Relaxed point defects in CeSn3O8 (Immm)

Each is one defect in a periodic cell, named by the atoms that it adds and removes. Nearby atoms may have rearranged, and its site needn't be the most stable one. Unless it was free, the lattice is the bulk crystal's, which may come from another functional.

O in place of one Sn atom (Ce4O33Sn11, charge +2, atomic moments summing to 1.7 μB), loosely relaxed in r2SCAN:
48
Lattice="6.6258 0 6.8113 6.6258 0 -6.8113 6.6258 6.9301 0" pbc="T T T"
Ce 6.615 0.016 -6.635
O 11.626 3.525 -4.771
O 6.601 1.031 -3.566
Ce 9.66 3.48 -3.568
O 9.868 1.271 -3.407
Sn 13.154 3.476 -3.436
O 13.241 5.592 -3.338
O 9.806 5.682 -3.316
Sn 11.488 6.803 -3.325
Sn 14.993 6.811 -3.32
O 11.537 3.474 -2.208
O 8.475 3.376 -1.937
O 8.421 0.016 -1.297
O 1.75 0.062 -1.271
O 11.486 0.134 -1.285
O 11.446 6.874 -1.304
Sn 14.896 3.464 -0.289
Sn 11.579 3.441 -0.245
O 13.182 4.727 -0.195
O 6.55 4.758 -0.16
O 6.553 2.18 -0.079
O 13.207 2.195 -0.117
O 16.58 4.769 -0.125
O 3.318 2.15 -0.034
Sn 4.958 3.466 0.043
Sn 8.208 3.472 -0.03
Sn 9.951 6.925 0.077
Ce 13.245 6.919 0.053
Sn 16.566 6.918 0.068
O 10.019 2.172 0.344
O 10.02 4.737 0.293
O 4.878 0.014 1.448
O 8.385 0.029 1.434
O 8.445 6.806 1.442
O 18.052 6.78 1.446
O 14.713 3.591 1.731
O 8.007 3.533 1.957
O 12.363 3.689 2.412
Ce 9.928 3.497 2.934
O 6.611 1.408 3.409
O 10.01 1.394 3.432
Sn 4.921 0.143 3.49
Sn 8.324 0.173 3.491
O 10.044 5.563 3.491
O 12.761 3.221 3.621
O 13.26 5.787 3.623
O 11.744 3.365 4.511
O 8.242 3.476 4.523

O in place of one Sn atom (Ce4O33Sn11, charge +4, atomic moments summing to 1.8 μB), loosely relaxed in r2SCAN:
48
Lattice="6.6258 0 6.8113 6.6258 0 -6.8113 6.6258 6.9301 0" pbc="T T T"
Ce 6.652 0.055 -6.57
O 11.628 3.371 -4.638
O 6.633 0.923 -3.86
O 9.777 1.342 -3.365
O 13.269 5.448 -3.35
Sn 11.591 6.725 -3.394
Sn 14.932 6.741 -3.395
Ce 9.809 3.455 -3.337
O 9.841 5.569 -3.3
O 6.667 4.603 -2.268
O 11.637 3.339 -2.122
O 11.533 6.881 -1.363
O 15.018 6.9 -1.356
O 1.764 0.047 -1.336
O 11.522 0.039 -1.327
O 6.717 2.273 -0.181
O 13.275 4.754 -0.184
O 3.416 2.184 -0.093
Sn 11.653 3.465 -0.122
Sn 14.92 3.467 -0.113
O 9.958 4.729 -0.061
Sn 3.36 0.012 -0.031
O 9.963 2.152 0.025
O 13.282 2.201 -0.038
O 16.576 4.741 -0.022
Sn 16.563 6.898 -0.012
Ce 6.646 0.009 0.062
Sn 5.052 3.516 0.181
Sn 8.339 3.458 0.29
O 6.738 4.751 0.295
O 4.863 0.01 1.427
O 8.421 0.003 1.437
O 18.016 6.692 1.385
O 8.544 6.81 1.376
O 12.091 3.604 2.048
O 14.48 3.6 2.024
O 8.294 3.314 2.25
O 13.275 3.072 2.565
O 6.626 1.251 3.361
O 10.139 1.308 3.417
Sn 6.63 3.375 3.447
Sn 4.848 0.167 3.466
Sn 8.412 0.198 3.463
Ce 10.112 3.444 3.55
O 10.013 5.591 3.452
O 13.225 5.591 3.59
O 8.244 3.335 4.707
O 12.046 4.107 4.814

O in place of one Sn atom (Ce4O33Sn11, charge -2), loosely relaxed in r2SCAN:
48
Lattice="6.6258 0 6.8113 6.6258 0 -6.8113 6.6258 6.9301 0" pbc="T T T"
O 7.806 3.112 -4.924
O 11.688 3.464 -4.73
Ce 9.71 3.5 -3.551
O 9.897 1.303 -3.463
O 9.885 5.687 -3.499
Sn 13.249 3.494 -3.391
Sn 11.592 6.89 -3.387
Sn 14.909 6.89 -3.387
O 13.251 5.517 -3.34
O 6.625 1.058 -2.94
O 11.569 3.513 -2.152
O 8.578 3.516 -1.861
O 1.934 0.095 -1.316
O 11.314 0.087 -1.316
O 11.333 6.812 -1.324
O 15.169 6.81 -1.323
Ce 6.625 0.049 -0.28
O 13.248 2.14 -0.34
Sn 11.614 3.443 -0.167
Sn 14.889 3.44 -0.168
O 13.253 4.746 -0.144
O 6.624 2.191 0.015
O 6.624 4.732 0.039
Sn 4.952 3.463 0.08
Sn 8.298 3.464 0.08
O 3.257 2.135 0.248
Sn 9.945 6.918 0.186
Sn 16.556 6.918 0.188
O 9.996 2.136 0.25
O 10.024 4.773 0.294
O 16.475 4.771 0.3
O 4.982 0.045 1.38
O 8.268 0.048 1.381
O 8.281 6.892 1.372
O 18.221 6.892 1.372
O 12.071 3.133 1.893
O 8.189 3.464 2.082
O 13.258 3.819 2.353
O 9.98 1.31 3.346
Ce 10.161 3.5 3.257
O 9.989 5.681 3.308
Sn 4.964 0.109 3.438
Sn 8.285 0.112 3.439
O 6.624 1.469 3.465
O 13.251 5.943 3.896
O 8.306 3.51 4.658
O 11.286 3.521 4.949
Ce 13.25 6.864 6.524

O in place of one Sn atom (Ce4O33Sn11, charge -4), loosely relaxed in r2SCAN:
48
Lattice="6.6258 0 6.8113 6.6258 0 -6.8113 6.6258 6.9301 0" pbc="T T T"
Ce 6.643 0.033 -6.439
O 8.223 3.358 -5.003
O 11.636 3.428 -4.747
O 6.65 1.099 -3.615
Ce 9.598 3.508 -3.48
O 13.265 5.533 -3.476
O 9.931 5.703 -3.268
Sn 11.604 6.919 -3.294
Sn 14.929 6.907 -3.287
O 9.908 1.309 -3.21
O 11.63 3.52 -2.196
O 8.261 3.593 -1.898
O 18.229 6.922 -1.252
O 14.908 6.844 -1.237
O 8.331 6.882 -1.237
O 11.608 6.854 -1.235
O 13.281 2.108 -0.285
O 9.922 2.065 -0.165
Sn 11.595 3.401 -0.23
O 13.225 4.706 -0.159
O 3.312 2.071 -0.052
Sn 14.92 3.424 -0.143
Sn 8.275 3.427 0.043
O 16.558 4.8 0.023
Sn 9.968 6.9 -0.012
Sn 16.574 6.899 -0.04
O 6.65 2.081 0.125
Sn 4.997 3.415 0.07
O 10.025 4.768 0.102
O 6.628 4.769 0.165
Ce 13.267 6.799 0.414
O 17.993 6.859 1.444
O 8.547 0.139 1.45
O 4.75 0.18 1.462
O 8.542 6.83 1.458
O 11.601 2.817 1.71
O 8.274 3.44 2.056
O 12.047 4.124 2.255
O 13.294 5.971 3.09
Sn 6.645 3.502 3.349
Ce 10.253 3.536 3.409
Sn 4.981 0.121 3.518
Sn 8.328 0.115 3.528
O 6.654 1.48 3.469
O 9.993 1.308 3.625
O 9.992 5.724 3.592
O 8.254 3.546 4.673
O 11.617 3.439 4.947

O in place of one Sn atom (Ce4O33Sn11, charge +1, atomic moments summing to 0.9 μB), loosely relaxed in r2SCAN:
48
Lattice="6.6258 0 6.8113 6.6258 0 -6.8113 6.6258 6.9301 0" pbc="T T T"
O 8.274 3.484 -4.987
O 11.562 3.531 -4.715
O 6.619 1.043 -3.421
O 9.92 1.252 -3.423
Ce 9.624 3.452 -3.421
Sn 13.117 3.493 -3.412
O 13.236 5.616 -3.401
O 9.821 5.654 -3.391
Sn 11.48 6.82 -3.405
Sn 15.001 6.832 -3.404
O 11.555 3.523 -2.117
O 8.319 3.386 -1.837
O 11.458 6.853 -1.374
O 15.055 6.905 -1.362
O 1.795 0.055 -1.332
O 11.463 0.131 -1.344
O 3.372 2.174 -0.201
O 16.631 4.778 -0.223
Sn 11.602 3.467 -0.137
Sn 14.902 3.479 -0.138
Sn 3.331 0.01 0.009
Ce 6.626 0.005 -0.012
Sn 9.953 0.007 0.01
Ce 13.25 0.002 -0.002
O 13.218 2.2 -0.046
O 6.591 4.746 -0.01
O 13.202 4.744 -0.03
O 6.587 2.198 0.057
Sn 4.981 3.479 0.111
Sn 8.277 3.475 0.114
O 10.006 4.774 0.217
O 10.012 2.175 0.251
O 8.408 0.038 1.343
O 4.857 0.1 1.354
O 18.089 6.832 1.377
O 8.423 6.898 1.364
O 8.083 3.539 2.096
O 12.017 3.401 2.322
Sn 4.992 0.078 3.412
Sn 8.235 0.052 3.411
O 9.933 1.325 3.401
O 6.61 1.452 3.404
O 12.77 3.329 3.439
Ce 9.872 3.453 3.374
O 10.027 5.576 3.411
O 13.234 5.805 3.456
O 11.951 3.372 4.535
O 8.098 3.53 4.69

O in place of one Sn atom (Ce4O33Sn11, charge +5, atomic moments summing to 0.9 μB), loosely relaxed in r2SCAN:
48
Lattice="6.6258 0 6.8113 6.6258 0 -6.8113 6.6258 6.9301 0" pbc="T T T"
Ce 6.654 0.013 -6.675
O 7.819 3.261 -4.637
O 11.585 3.39 -4.587
O 6.639 1.023 -3.901
Sn 11.552 6.741 -3.454
Sn 14.976 6.758 -3.454
O 9.798 1.363 -3.395
O 13.27 5.545 -3.421
O 9.814 5.569 -3.397
Ce 9.823 3.47 -3.155
O 11.7 3.437 -2.075
O 1.775 0.032 -1.394
O 11.514 0.038 -1.384
O 11.525 6.856 -1.423
O 15.022 6.885 -1.416
O 3.41 2.199 -0.164
O 6.711 2.283 -0.17
Sn 3.362 0.016 -0.076
Sn 11.658 3.454 -0.075
Sn 14.909 3.463 -0.062
O 9.959 4.722 -0.075
Sn 16.562 6.903 -0.058
Ce 6.644 0.022 -0.005
O 9.961 2.163 -0.041
O 13.284 2.186 -0.021
O 16.571 4.738 -0.037
O 13.269 4.733 0.066
Sn 5.043 3.508 0.233
Sn 8.342 3.453 0.338
O 6.732 4.734 0.356
O 18.027 6.742 1.334
O 8.535 6.853 1.326
O 4.871 0.062 1.366
O 8.414 0.051 1.374
O 12.12 3.271 2.189
O 8.328 3.328 2.299
O 13.273 2.858 2.772
Sn 4.864 0.183 3.404
Sn 8.397 0.211 3.401
O 6.626 1.284 3.359
O 10.12 1.332 3.392
Sn 6.628 3.42 3.423
O 10.048 5.587 3.37
O 13.231 5.567 3.491
Ce 10.078 3.461 3.708
O 13.302 4.706 4.556
O 8.175 3.455 4.756
O 12.09 4.188 4.835

O in place of one Sn atom (Ce4O33Sn11, charge +3, atomic moments summing to 0.9 μB), loosely relaxed in r2SCAN:
48
Lattice="6.6258 0 6.8113 6.6258 0 -6.8113 6.6258 6.9301 0" pbc="T T T"
Ce 9.871 3.453 -3.739
O 13.274 5.38 -3.442
O 9.895 5.565 -3.366
O 9.778 1.368 -3.294
Sn 11.662 6.759 -3.294
Sn 14.868 6.788 -3.304
O 6.637 0.979 -2.892
O 6.57 4.342 -2.448
O 11.54 3.389 -2.205
O 8.462 6.917 -1.307
O 18.078 6.912 -1.295
O 11.393 6.725 -1.248
O 15.161 6.724 -1.247
O 13.282 4.778 -0.356
O 13.283 2.239 -0.205
O 6.733 2.263 -0.229
Sn 11.635 3.514 -0.213
Sn 14.939 3.516 -0.188
Ce 6.652 0.035 -0.12
Ce 13.278 0.068 0.028
O 3.384 2.193 0.049
Sn 3.329 0.026 0.14
O 9.981 2.169 0.083
Sn 5.084 3.495 0.079
O 6.751 4.766 0.149
Sn 8.323 3.45 0.236
O 9.941 4.747 0.189
Sn 16.598 6.911 0.153
O 16.622 4.739 0.269
O 1.765 0.084 1.445
O 8.371 0.046 1.468
O 4.92 0.068 1.464
O 18.163 6.924 1.46
O 12.109 3.747 1.891
O 14.439 3.721 1.908
O 5.154 3.253 2.07
O 8.208 3.194 2.178
O 13.261 3.03 2.296
Ce 10.125 3.451 3.225
O 9.952 5.609 3.372
Sn 4.818 0.142 3.49
Sn 8.449 0.164 3.485
O 10.143 1.317 3.5
Sn 6.653 3.346 3.501
O 6.635 1.204 3.57
O 13.187 5.55 3.714
O 8.377 3.386 4.645
O 11.903 3.996 4.752

O in place of one Sn atom (Ce4O33Sn11, charge -1, atomic moments summing to 0.9 μB), loosely relaxed in r2SCAN:
48
Lattice="6.6258 0 6.8113 6.6258 0 -6.8113 6.6258 6.9301 0" pbc="T T T"
O 7.749 3.091 -4.849
O 11.686 3.471 -4.748
O 9.891 1.317 -3.463
Ce 9.748 3.511 -3.53
O 9.887 5.685 -3.482
Sn 13.251 3.5 -3.429
Sn 11.588 6.889 -3.388
Sn 14.914 6.89 -3.387
O 13.252 5.525 -3.327
O 6.624 1.08 -3.025
O 11.596 3.511 -2.173
O 8.582 3.525 -1.874
O 1.924 0.095 -1.314
O 11.324 0.096 -1.314
O 11.35 6.827 -1.323
O 15.151 6.829 -1.322
O 13.251 2.151 -0.287
Ce 6.625 0.051 -0.248
Sn 11.607 3.434 -0.201
Sn 14.895 3.434 -0.199
O 13.25 4.714 -0.069
O 6.626 2.194 0.007
O 6.624 4.72 0.032
Sn 4.951 3.456 0.07
Sn 8.299 3.458 0.069
O 3.229 2.144 0.242
O 10.021 2.145 0.242
Sn 9.948 6.917 0.174
Sn 16.553 6.917 0.175
O 10.056 4.76 0.292
O 16.445 4.76 0.292
O 4.966 0.059 1.387
O 8.283 0.058 1.387
O 8.294 6.882 1.37
O 18.208 6.882 1.369
O 12.125 3.1 1.963
O 8.19 3.473 2.063
O 13.252 3.799 2.332
O 9.983 1.317 3.349
Ce 10.127 3.511 3.283
O 9.989 5.685 3.331
Sn 4.961 0.118 3.443
Sn 8.288 0.117 3.443
O 6.625 1.472 3.465
O 13.25 5.934 3.851
O 8.28 3.51 4.64
O 11.294 3.521 4.937
Ce 13.25 6.84 6.535

O in place of one Sn atom (Ce4O33Sn11, charge -3, atomic moments summing to 0.9 μB), loosely relaxed in r2SCAN:
48
Lattice="6.6258 0 6.8113 6.6258 0 -6.8113 6.6258 6.9301 0" pbc="T T T"
Ce 13.276 6.922 -6.466
O 8.228 3.43 -4.965
O 11.606 3.439 -4.769
O 6.636 1.082 -3.699
O 13.268 5.513 -3.477
Ce 9.601 3.488 -3.43
Sn 11.611 6.885 -3.325
Sn 14.919 6.904 -3.317
O 9.91 1.284 -3.216
O 9.935 5.688 -3.247
O 11.648 3.474 -2.217
O 5.167 3.395 -1.904
O 8.281 3.503 -1.855
O 8.327 6.912 -1.263
O 11.618 6.891 -1.265
O 14.916 6.881 -1.258
O 18.236 6.916 -1.273
Sn 11.602 3.4 -0.26
O 13.236 2.105 -0.157
O 3.313 2.098 -0.149
Sn 14.89 3.423 -0.089
O 13.203 4.712 -0.114
O 16.576 4.765 -0.141
Sn 16.583 6.879 -0.062
O 9.996 2.073 -0.042
O 10.044 4.776 0.047
Sn 9.972 6.908 -0.045
Sn 5.025 3.407 0.056
Sn 8.323 3.428 0.096
O 6.684 2.094 0.186
O 6.661 4.75 0.185
Ce 13.266 6.832 0.369
O 8.546 0.057 1.423
O 4.752 0.191 1.437
O 8.549 6.849 1.425
O 18.001 6.813 1.417
O 11.623 3.102 1.834
O 8.332 3.449 2.113
O 11.826 4.405 2.246
O 13.284 5.914 3.122
Sn 6.627 3.478 3.299
O 6.655 1.445 3.405
Sn 4.974 0.099 3.496
Sn 8.325 0.08 3.497
O 9.996 1.294 3.55
O 9.965 5.691 3.573
Ce 10.156 3.493 3.709
O 8.145 3.488 4.726

Ce in place of one O atom (Ce5O31Sn12, charge +2), loosely relaxed in r2SCAN:
48
Lattice="6.6258 0 6.8113 6.6258 0 -6.8113 6.6258 6.9301 0" pbc="T T T"
Ce 6.627 1.811 -4.916
Ce 9.863 3.428 -3.672
O 9.93 5.617 -3.557
O 9.736 1.252 -3.424
O 13.262 5.375 -3.323
Sn 14.927 6.644 -3.239
Sn 11.598 6.685 -3.222
Sn 6.623 3.717 -2.642
O 11.567 3.44 -2.151
O 8.553 3.731 -1.878
O 1.958 0.036 -1.391
O 11.284 0.04 -1.402
O 11.373 6.702 -1.199
O 15.119 6.712 -1.218
O 6.626 2.178 -0.344
O 13.257 2.148 -0.244
Sn 11.511 3.604 -0.182
Sn 14.989 3.605 -0.18
O 13.25 4.736 -0.194
O 6.623 4.646 -0.135
Ce 13.248 6.919 -0.034
O 3.273 2.14 0.143
O 9.972 2.141 0.135
Sn 4.935 3.394 0.084
Sn 8.314 3.396 0.082
Sn 3.256 0.017 0.189
Sn 9.987 0.019 0.179
O 9.886 4.818 0.315
O 16.614 4.82 0.311
O 1.526 0.087 1.333
O 11.725 0.103 1.301
O 4.897 0.117 1.419
O 8.35 0.101 1.417
O 11.805 3.442 1.84
O 14.698 3.451 1.845
O 8.072 3.256 2.05
O 5.179 3.252 2.053
Ce 10.014 3.417 3.137
O 9.978 5.606 3.246
Sn 4.866 0.088 3.407
Sn 8.387 0.071 3.41
O 10.11 1.256 3.391
Sn 6.628 3.328 3.49
O 6.627 1.272 3.636
O 13.251 5.752 3.776
O 8.314 3.447 4.661
O 11.321 3.722 4.937
Ce 13.244 6.736 6.228

Ce in place of one O atom (Ce5O31Sn12, charge +1, atomic moments summing to 0.9 μB), loosely relaxed in r2SCAN:
48
Lattice="6.6258 0 6.8113 6.6258 0 -6.8113 6.6258 6.9301 0" pbc="T T T"
Ce 6.647 1.761 -4.866
Ce 9.874 3.474 -3.684
O 9.955 5.661 -3.566
O 9.807 1.303 -3.438
O 13.252 5.387 -3.305
Sn 14.907 6.728 -3.205
Sn 11.602 6.764 -3.199
Sn 6.624 3.717 -2.639
O 11.566 3.44 -2.142
O 8.569 3.748 -1.877
O 1.969 0.005 -1.404
O 11.272 0.022 -1.41
O 11.361 6.678 -1.18
O 15.134 6.681 -1.187
O 6.627 2.157 -0.339
O 13.26 2.147 -0.248
Sn 11.527 3.563 -0.169
Sn 14.979 3.571 -0.173
O 13.249 4.728 -0.183
O 6.622 4.63 -0.149
Ce 13.248 6.898 -0.043
O 3.284 2.12 0.125
O 9.961 2.121 0.124
Sn 4.937 3.387 0.077
Sn 8.314 3.393 0.076
Sn 9.88 6.922 0.193
Sn 16.618 6.927 0.192
O 9.901 4.789 0.337
O 16.608 4.794 0.329
O 1.526 0.059 1.273
O 11.727 0.082 1.261
O 4.908 0.09 1.416
O 8.338 0.081 1.414
O 11.804 3.423 1.847
O 14.706 3.45 1.847
O 5.189 3.241 2.045
O 8.062 3.249 2.043
Ce 10.007 3.463 3.121
O 9.94 5.65 3.247
Sn 4.866 0.101 3.404
Sn 8.378 0.086 3.406
O 10.037 1.308 3.384
Sn 6.627 3.353 3.494
O 6.625 1.288 3.642
O 13.248 5.756 3.759
O 8.314 3.454 4.665
O 11.306 3.736 4.934
Ce 13.244 6.75 6.217

Ce in place of one O atom (Ce5O31Sn12, charge -1, atomic moments summing to 1 μB), loosely relaxed in r2SCAN:
48
Lattice="6.6258 0 6.8113 6.6258 0 -6.8113 6.6258 6.9301 0" pbc="T T T"
O 8.079 3.323 -4.957
Ce 6.596 1.651 -4.843
Ce 9.889 3.552 -3.7
O 9.954 5.747 -3.606
O 10.016 1.415 -3.443
Sn 13.249 3.443 -3.299
O 13.258 5.458 -3.235
Sn 11.549 6.894 -3.096
Sn 14.958 6.927 -3.113
Sn 6.624 3.683 -2.658
O 11.572 3.484 -2.116
O 8.566 3.767 -1.869
O 8.627 6.925 -1.441
O 17.888 6.902 -1.439
O 15.211 6.503 -1.151
O 11.29 6.466 -1.137
O 6.621 2.15 -0.357
O 13.238 2.133 -0.235
O 6.627 4.61 -0.167
Sn 11.529 3.539 -0.148
Sn 14.967 3.513 -0.145
O 13.258 4.674 -0.099
Ce 13.254 6.852 -0.129
O 3.323 2.083 0.078
O 9.938 2.086 0.08
Sn 4.951 3.379 0.076
Sn 8.297 3.369 0.076
Sn 9.873 6.883 0.213
Sn 16.631 6.88 0.204
O 9.88 4.733 0.411
O 16.604 4.729 0.405
O 11.738 0.05 1.193
O 1.51 0.073 1.192
O 4.941 0.07 1.392
O 8.316 0.074 1.39
O 11.793 3.365 1.856
O 5.22 3.287 2.039
O 8.027 3.274 2.04
Ce 9.978 3.562 3.115
O 9.916 5.754 3.198
Sn 4.914 0.118 3.379
Sn 8.35 0.131 3.377
O 9.886 1.419 3.353
O 6.627 1.333 3.655
O 13.259 5.748 3.7
O 8.301 3.467 4.697
O 11.308 3.774 4.941
Ce 13.258 6.744 6.168

Sn in place of one O atom (Ce4O31Sn13, charge +2), loosely relaxed in r2SCAN:
48
Lattice="6.6258 0 6.8113 6.6258 0 -6.8113 6.6258 6.9301 0" pbc="T T T"
Ce 13.252 6.882 -6.696
O 8.565 3.411 -4.949
O 11.623 3.403 -4.729
O 13.252 5.62 -3.633
O 9.772 5.573 -3.369
Sn 11.457 6.655 -3.411
Sn 15.048 6.655 -3.411
O 9.855 1.219 -3.284
Ce 9.879 3.388 -3.202
Sn 6.624 1.985 -2.291
O 11.808 3.665 -2.078
O 14.697 3.665 -2.078
O 5.16 3.387 -1.93
O 8.091 3.382 -1.931
O 1.702 0.011 -1.363
O 11.55 0.003 -1.364
O 11.628 6.865 -1.354
O 14.874 6.868 -1.357
O 3.342 2.112 -0.252
O 9.913 2.111 -0.253
O 9.93 4.804 -0.179
O 16.57 4.803 -0.179
O 6.625 2.111 -0.126
Sn 11.545 3.384 -0.121
Sn 14.959 3.381 -0.121
Sn 9.944 6.929 -0.091
Sn 16.559 6.928 -0.092
O 13.251 2.161 0.007
Sn 4.93 3.504 0.088
Sn 8.322 3.502 0.086
O 6.627 4.697 0.15
Ce 13.252 6.814 0.335
O 13.253 4.607 0.423
O 4.738 0.138 1.377
O 8.515 0.138 1.376
O 8.46 6.922 1.38
O 18.043 6.914 1.379
O 11.315 3.414 1.862
O 8.256 3.399 2.081
Sn 13.253 3.878 2.507
O 13.254 5.861 3.02
Sn 6.627 3.481 3.303
Sn 4.952 0.116 3.423
Sn 8.302 0.119 3.423
O 6.626 1.41 3.387
O 10.105 5.572 3.434
O 10.026 1.221 3.522
Ce 9.999 3.388 3.608

Sn in place of one O atom (Ce4O31Sn13, charge +4), loosely relaxed in r2SCAN:
48
Lattice="6.6258 0 6.8113 6.6258 0 -6.8113 6.6258 6.9301 0" pbc="T T T"
Ce 6.627 0.045 -6.566
O 8.149 3.385 -4.916
O 11.695 3.489 -4.863
O 13.255 5.602 -3.623
Ce 9.901 3.3 -3.542
Sn 11.407 6.517 -3.371
Sn 15.095 6.532 -3.371
O 9.689 5.492 -3.292
O 9.827 1.179 -3.195
O 7.978 3.298 -2.188
O 11.693 3.632 -2.209
Sn 6.617 1.556 -2.088
O 1.712 0.03 -1.262
O 5.055 0.016 -1.322
O 8.197 0.023 -1.324
O 11.541 0.018 -1.262
O 13.247 2.191 -0.219
Sn 11.602 3.467 -0.181
Sn 14.901 3.46 -0.18
O 6.621 2.128 -0.128
O 3.345 2.199 -0.142
O 9.913 2.199 -0.147
Sn 4.947 3.589 -0.073
Sn 8.304 3.583 -0.075
O 6.628 4.773 -0.123
O 9.973 4.846 -0.1
O 16.525 4.845 -0.102
Sn 3.339 0.062 -0.026
Sn 9.912 0.06 -0.026
O 13.256 4.749 0.022
Ce 13.255 6.783 0.579
O 4.72 0.153 1.485
O 8.533 0.169 1.485
O 8.494 6.917 1.452
O 18.011 6.897 1.45
O 11.731 3.397 1.895
O 8.183 3.477 1.945
Sn 13.255 3.901 3.073
O 13.255 5.854 3.134
O 6.623 1.383 3.346
Ce 9.978 3.299 3.265
Sn 6.627 3.464 3.283
Sn 4.94 0.127 3.547
Sn 8.315 0.138 3.546
O 10.178 5.492 3.521
O 10.064 1.177 3.614
O 11.9 3.307 4.622
O 8.188 3.603 4.602

Sn in place of one O atom (Ce4O31Sn13, charge +6), loosely relaxed in r2SCAN:
48
Lattice="6.6258 0 6.8113 6.6258 0 -6.8113 6.6258 6.9301 0" pbc="T T T"
Sn 6.625 1.522 -5.062
O 7.93 3.04 -4.55
O 11.646 3.69 -4.544
O 9.818 1.077 -3.662
O 9.556 5.365 -3.586
Sn 11.307 6.317 -3.461
Sn 15.194 6.317 -3.46
Sn 13.251 3.479 -3.292
O 13.25 5.73 -3.221
Ce 9.884 3.156 -3.135
O 11.706 3.706 -1.962
O 14.796 3.707 -1.961
O 5.136 3.383 -1.853
O 8.116 3.382 -1.852
O 1.915 0.17 -1.525
O 11.335 0.17 -1.524
O 11.369 6.88 -1.512
O 15.133 6.879 -1.511
Ce 6.625 0.092 -0.333
O 13.25 2.192 -0.11
Sn 3.286 0.113 -0.027
Sn 9.965 0.112 -0.026
O 3.254 2.254 0.047
O 9.998 2.253 0.047
O 6.626 4.78 0.04
Sn 11.557 3.678 0.056
Sn 14.943 3.677 0.058
O 9.868 4.906 0.139
O 16.633 4.905 0.14
Sn 4.984 3.487 0.231
Sn 8.269 3.488 0.231
O 6.626 2.212 0.292
O 13.251 4.811 0.325
O 4.911 0.099 1.179
O 8.339 0.099 1.179
O 1.459 0.087 1.398
O 11.792 0.088 1.397
O 11.946 3.041 2.26
O 8.23 3.688 2.267
O 10.057 1.078 3.149
Sn 4.957 0.092 3.179
Sn 8.293 0.093 3.178
O 10.319 5.364 3.226
O 6.624 1.371 3.487
O 13.251 5.809 3.614
Ce 9.992 3.157 3.676
Sn 13.253 3.848 3.724
Ce 13.252 6.707 6.049

Sn in place of one O atom (Ce4O31Sn13, charge -2), loosely relaxed in r2SCAN:
48
Lattice="6.6258 0 6.8113 6.6258 0 -6.8113 6.6258 6.9301 0" pbc="T T T"
Ce 13.252 6.825 -6.637
O 8.603 3.607 -4.946
O 11.595 3.461 -4.703
O 13.252 5.6 -3.609
Sn 4.842 0.016 -3.44
Sn 8.409 0.015 -3.438
O 9.836 5.731 -3.374
O 10.069 1.415 -3.325
Ce 9.881 3.56 -3.103
Sn 6.626 1.937 -2.58
O 11.857 3.514 -2.025
O 5.186 3.355 -1.884
O 8.068 3.353 -1.883
O 1.66 0.005 -1.397
O 11.592 0.007 -1.396
O 11.487 6.626 -1.322
O 15.016 6.626 -1.321
O 9.881 4.686 -0.278
O 16.623 4.686 -0.279
O 3.332 2.041 -0.166
O 9.922 2.04 -0.164
Sn 11.533 3.35 -0.086
Sn 14.973 3.35 -0.087
Sn 9.927 6.834 -0.12
Sn 16.576 6.834 -0.119
O 6.627 2.123 0.135
Sn 4.971 3.419 0.119
Sn 8.282 3.417 0.121
O 6.627 4.664 0.148
Ce 13.251 6.866 0.077
O 13.253 2.153 0.208
O 13.252 4.597 0.404
O 4.775 0.037 1.344
O 8.475 0.037 1.343
O 8.54 6.743 1.302
O 17.964 6.744 1.302
O 11.277 3.607 1.865
O 8.283 3.46 2.109
Sn 13.253 3.912 2.44
O 13.252 5.81 3.131
O 6.626 1.438 3.313
Sn 6.626 3.552 3.285
Sn 4.979 0.161 3.376
Sn 8.273 0.159 3.375
O 10.044 5.731 3.44
O 9.807 1.414 3.486
Ce 9.998 3.56 3.71
O 8.02 3.514 4.787

Sn in place of one O atom (Ce4O31Sn13, charge +3, atomic moments summing to 0.9 μB), loosely relaxed in r2SCAN:
48
Lattice="6.6258 0 6.8113 6.6258 0 -6.8113 6.6258 6.9301 0" pbc="T T T"
Ce 13.252 6.905 -6.699
O 8.408 3.283 -4.877
O 11.615 3.431 -4.743
O 13.252 5.644 -3.657
O 9.743 5.543 -3.386
Sn 11.43 6.618 -3.448
Sn 15.074 6.619 -3.446
O 9.844 1.211 -3.297
Ce 9.901 3.363 -3.188
Sn 6.627 1.863 -2.186
O 11.814 3.684 -2.075
O 14.69 3.684 -2.073
O 5.232 3.4 -2.01
O 8.023 3.4 -2.013
O 1.724 0.007 -1.356
O 11.528 0.009 -1.355
O 11.656 6.926 -1.4
O 14.848 6.926 -1.399
O 3.353 2.147 -0.266
O 9.9 2.148 -0.267
O 9.965 4.806 -0.153
O 16.538 4.807 -0.151
Sn 3.339 0.017 -0.095
Sn 9.913 0.017 -0.096
O 6.627 2.133 -0.111
O 13.253 2.158 -0.069
Sn 11.563 3.385 -0.103
Sn 14.942 3.385 -0.101
Sn 4.938 3.54 0.057
Sn 8.314 3.54 0.056
O 6.626 4.722 0.118
Ce 13.251 6.814 0.361
O 13.252 4.604 0.476
O 4.738 0.135 1.389
O 8.514 0.134 1.389
O 8.473 6.914 1.362
O 18.03 6.914 1.361
O 11.47 3.281 1.93
O 8.262 3.431 2.067
Sn 13.251 3.936 2.575
O 13.252 5.845 3.106
Sn 6.627 3.487 3.294
Sn 4.945 0.13 3.437
Sn 8.307 0.13 3.437
O 6.626 1.404 3.367
O 10.135 5.545 3.426
O 10.035 1.208 3.515
Ce 9.979 3.363 3.624
